Relaxed structures from a DFT study of CH3CNCH3 adsorbed on Al/Rh-terminated RhAl(110)

They can include metastable forms and reference structures, such as a clean host or a free molecule. Learned potentials proposed many of the starting structures, and made any amorphous part.

A slab (Al32C3H6NRh32), relaxed in rev-vdW-DF2 with the first 32 atoms held:
74
Lattice="10.3569 0 0 -3.4523 9.7646 0 0 0 22.5" pbc="T T F"
Rh 0.863 1.221 6
Al 3.452 1.221 6
Rh 6.042 1.221 6
Al 8.631 1.221 6
Al 0 3.662 6
Rh 2.589 3.662 6
Al 5.178 3.662 6
Rh 7.768 3.662 6
Rh -0.863 6.103 6
Al 1.726 6.103 6
Rh 4.315 6.103 6
Al 6.905 6.103 6
Al -1.726 8.544 6
Rh 0.863 8.544 6
Al 3.452 8.544 6
Rh 6.042 8.544 6
Al 0 0 8.114
Rh 2.589 0 8.114
Al 5.178 0 8.114
Rh 7.768 0 8.114
Rh -0.863 2.441 8.114
Al 1.726 2.441 8.114
Rh 4.315 2.441 8.114
Al 6.905 2.441 8.114
Al -1.726 4.882 8.114
Rh 0.863 4.882 8.114
Al 3.452 4.882 8.114
Rh 6.042 4.882 8.114
Rh -2.589 7.324 8.114
Al 0 7.324 8.114
Rh 2.589 7.324 8.114
Al 5.179 7.324 8.114
Rh 0.858 1.221 10.185
Al 3.451 1.224 10.246
Rh 6.065 1.211 10.185
Al 8.635 1.23 10.248
Al 0.001 3.662 10.248
Rh 2.583 3.665 10.183
Al 5.172 3.657 10.232
Rh 7.771 3.659 10.181
Rh -0.853 6.096 10.179
Al 1.723 6.1 10.25
Rh 4.32 6.116 10.211
Al 6.908 6.102 10.243
Al -1.729 8.543 10.233
Rh 6.016 8.549 10.219
Rh 0.857 8.55 10.185
Al 3.451 8.542 10.265
Rh 4.304 2.448 12.243
Rh 6.038 4.856 12.235
Rh -2.569 7.326 12.223
Rh 2.55 7.328 12.241
Rh 2.569 0 12.252
Rh -0.864 2.446 12.256
Rh 0.855 4.877 12.263
Al 5.123 0.028 12.416
Rh 7.674 0.022 12.366
Al 1.726 2.442 12.443
Al 6.887 2.446 12.42
Al 3.441 4.874 12.418
Al 8.626 4.887 12.425
Al -0.01 7.318 12.444
Al 6.886 9.759 12.392
Al 5.232 7.262 12.563
C 4.5 9.099 14.267
N 4.895 7.851 14.385
H 7.386 1.167 15.272
H 5.342 6.115 15.448
C 7.644 0.131 15.503
C 5.077 7.16 15.659
H 3.349 9.431 16.047
H 8.514 0.123 16.184
H 5.894 7.617 16.241
H 4.157 7.183 16.264

A slab (Al32C3H6NRh32), relaxed in rev-vdW-DF2 with the first 32 atoms held:
74
Lattice="10.3569 0 0 -3.4523 9.7646 0 0 0 22.5" pbc="T T F"
Rh 0.863 1.221 6
Al 3.452 1.221 6
Rh 6.042 1.221 6
Al 8.631 1.221 6
Al 0 3.662 6
Rh 2.589 3.662 6
Al 5.178 3.662 6
Rh 7.768 3.662 6
Rh -0.863 6.103 6
Al 1.726 6.103 6
Rh 4.315 6.103 6
Al 6.905 6.103 6
Al -1.726 8.544 6
Rh 0.863 8.544 6
Al 3.452 8.544 6
Rh 6.042 8.544 6
Al 0 0 8.114
Rh 2.589 0 8.114
Al 5.178 0 8.114
Rh 7.768 0 8.114
Rh -0.863 2.441 8.114
Al 1.726 2.441 8.114
Rh 4.315 2.441 8.114
Al 6.905 2.441 8.114
Al -1.726 4.882 8.114
Rh 0.863 4.882 8.114
Al 3.452 4.882 8.114
Rh 6.042 4.882 8.114
Rh -2.589 7.324 8.114
Al 0 7.324 8.114
Rh 2.589 7.324 8.114
Al 5.179 7.324 8.114
Rh 0.848 1.216 10.177
Al 3.465 1.217 10.243
Rh 6.054 1.221 10.187
Al 8.622 1.206 10.23
Rh 2.581 3.675 10.207
Al 5.187 3.665 10.238
Rh 7.792 3.658 10.21
Rh -0.86 6.082 10.218
Rh 4.304 6.107 10.188
Al 6.895 6.107 10.244
Al -1.722 8.546 10.225
Rh 0.879 8.537 10.175
Rh 6.033 8.547 10.178
Al 0 3.66 10.261
Al 1.722 6.091 10.28
Al 3.454 8.541 10.254
Rh 6.028 4.88 12.241
Rh -2.585 7.365 12.227
Rh -0.838 9.745 12.24
Rh 7.788 0.011 12.254
Rh -0.751 2.422 12.343
Rh 4.363 2.441 12.25
Rh 0.886 4.772 12.346
Rh 2.59 7.319 12.273
Al 0.025 0 12.445
Al 5.198 0.012 12.428
Al 1.835 2.367 12.378
Al 6.965 2.467 12.444
Al 0.016 7.335 12.351
Al 5.194 7.322 12.421
Al 3.458 4.876 12.463
Al 8.531 4.966 12.511
C -0.376 3.383 14.088
N -0.704 4.693 14.102
H -0.895 6.547 15.047
H 0.517 1.744 15.182
C -0.586 5.525 15.307
C 0.146 2.76 15.353
H 0.446 5.546 15.687
H 0.945 3.364 15.816
H -0.686 2.701 16.078
H -1.26 5.147 16.094

A slab (Al32C3H6NRh32), relaxed in rev-vdW-DF2 with the first 32 atoms held:
74
Lattice="10.3569 0 0 -3.4523 9.7646 0 0 0 22.5" pbc="T T F"
Rh 0.863 1.221 6
Al 3.452 1.221 6
Rh 6.042 1.221 6
Al 8.631 1.221 6
Al 0 3.662 6
Rh 2.589 3.662 6
Al 5.178 3.662 6
Rh 7.768 3.662 6
Rh -0.863 6.103 6
Al 1.726 6.103 6
Rh 4.315 6.103 6
Al 6.905 6.103 6
Al -1.726 8.544 6
Rh 0.863 8.544 6
Al 3.452 8.544 6
Rh 6.042 8.544 6
Al 0 0 8.114
Rh 2.589 0 8.114
Al 5.178 0 8.114
Rh 7.768 0 8.114
Rh -0.863 2.441 8.114
Al 1.726 2.441 8.114
Rh 4.315 2.441 8.114
Al 6.905 2.441 8.114
Al -1.726 4.882 8.114
Rh 0.863 4.882 8.114
Al 3.452 4.882 8.114
Rh 6.042 4.882 8.114
Rh -2.589 7.324 8.114
Al 0 7.324 8.114
Rh 2.589 7.324 8.114
Al 5.179 7.324 8.114
Rh 0.878 1.217 10.207
Rh 6.03 1.234 10.175
Al 8.623 1.231 10.243
Al 0 3.671 10.238
Rh 2.597 3.652 10.188
Rh 7.764 3.673 10.187
Rh -0.874 6.124 10.21
Al 1.733 6.096 10.244
Rh 4.321 6.096 10.178
Al 6.894 6.09 10.229
Rh 0.842 8.54 10.218
Al 3.453 8.549 10.225
Rh 6.042 8.528 10.177
Al 3.442 1.213 10.28
Al 5.176 3.662 10.254
Al -1.728 8.544 10.261
Rh 7.741 0.018 12.24
Rh 0.865 4.869 12.241
Rh 2.626 7.342 12.227
Rh 4.311 2.441 12.273
Rh -0.879 2.486 12.25
Rh 6.045 4.905 12.254
Rh 7.713 7.423 12.342
Rh -0.975 9.749 12.347
Al 5.184 0.019 12.351
Al 10.25 0.078 12.378
Al 6.909 2.464 12.428
Al -1.722 4.948 12.444
Al 3.446 4.897 12.421
Al 5.17 7.347 12.445
Al 1.719 2.445 12.463
Al 0.112 7.258 12.512
C -1.866 8.1 14.088
N -0.522 8.226 14.102
H 1.29 8.668 15.047
H 6.647 8.404 15.179
C 0.223 8.619 15.307
C -2.629 8.388 15.351
H -0.102 9.6 15.682
H -2.322 9.341 15.815
H -2.412 7.582 16.076
H 0.091 7.861 16.096

A slab (Al32C3H6NRh32), relaxed in rev-vdW-DF2 with the first 32 atoms held:
74
Lattice="10.3569 0 0 -3.4523 9.7646 0 0 0 22.5" pbc="T T F"
Rh 0.863 1.221 6
Al 3.452 1.221 6
Rh 6.042 1.221 6
Al 8.631 1.221 6
Al 0 3.662 6
Rh 2.589 3.662 6
Al 5.178 3.662 6
Rh 7.768 3.662 6
Rh -0.863 6.103 6
Al 1.726 6.103 6
Rh 4.315 6.103 6
Al 6.905 6.103 6
Al -1.726 8.544 6
Rh 0.863 8.544 6
Al 3.452 8.544 6
Rh 6.042 8.544 6
Al 0 0 8.114
Rh 2.589 0 8.114
Al 5.178 0 8.114
Rh 7.768 0 8.114
Rh -0.863 2.441 8.114
Al 1.726 2.441 8.114
Rh 4.315 2.441 8.114
Al 6.905 2.441 8.114
Al -1.726 4.882 8.114
Rh 0.863 4.882 8.114
Al 3.452 4.882 8.114
Rh 6.042 4.882 8.114
Rh -2.589 7.324 8.114
Al 0 7.324 8.114
Rh 2.589 7.324 8.114
Al 5.179 7.324 8.114
Rh 0.857 1.224 10.183
Al 3.446 1.216 10.232
Rh 6.045 1.218 10.181
Al 8.631 1.221 10.248
Al -0.003 3.659 10.25
Rh 2.594 3.675 10.211
Al 5.182 3.661 10.243
Rh 7.777 3.654 10.179
Rh -0.869 6.109 10.185
Rh 4.29 6.108 10.219
Al 6.902 6.102 10.233
Al -1.728 8.548 10.246
Rh 0.886 8.535 10.185
Rh 6.037 8.545 10.185
Al 3.457 8.554 10.248
Al 1.724 6.101 10.264
Rh 2.578 0.007 12.243
Rh 4.312 2.414 12.235
Rh 0.823 4.888 12.241
Rh 6.062 4.885 12.223
Rh 7.767 0.004 12.256
Rh 9.486 2.435 12.263
Rh 7.748 7.324 12.252
Al 0 0.001 12.443
Al 5.16 0.005 12.42
Al 1.714 2.433 12.417
Al 6.899 2.446 12.425
Al 8.62 4.877 12.444
Rh 2.495 7.345 12.366
Al 5.16 7.318 12.393
Al -0.056 7.352 12.415
Al 3.506 4.821 12.562
C 2.765 6.654 14.266
N 3.16 5.406 14.384
H 2.195 8.485 15.273
H 3.599 3.667 15.446
C 2.449 7.447 15.503
C 3.335 4.712 15.657
H 1.602 6.983 16.039
H 4.149 5.167 16.245
H 3.314 7.436 16.191
H 2.412 4.734 16.258
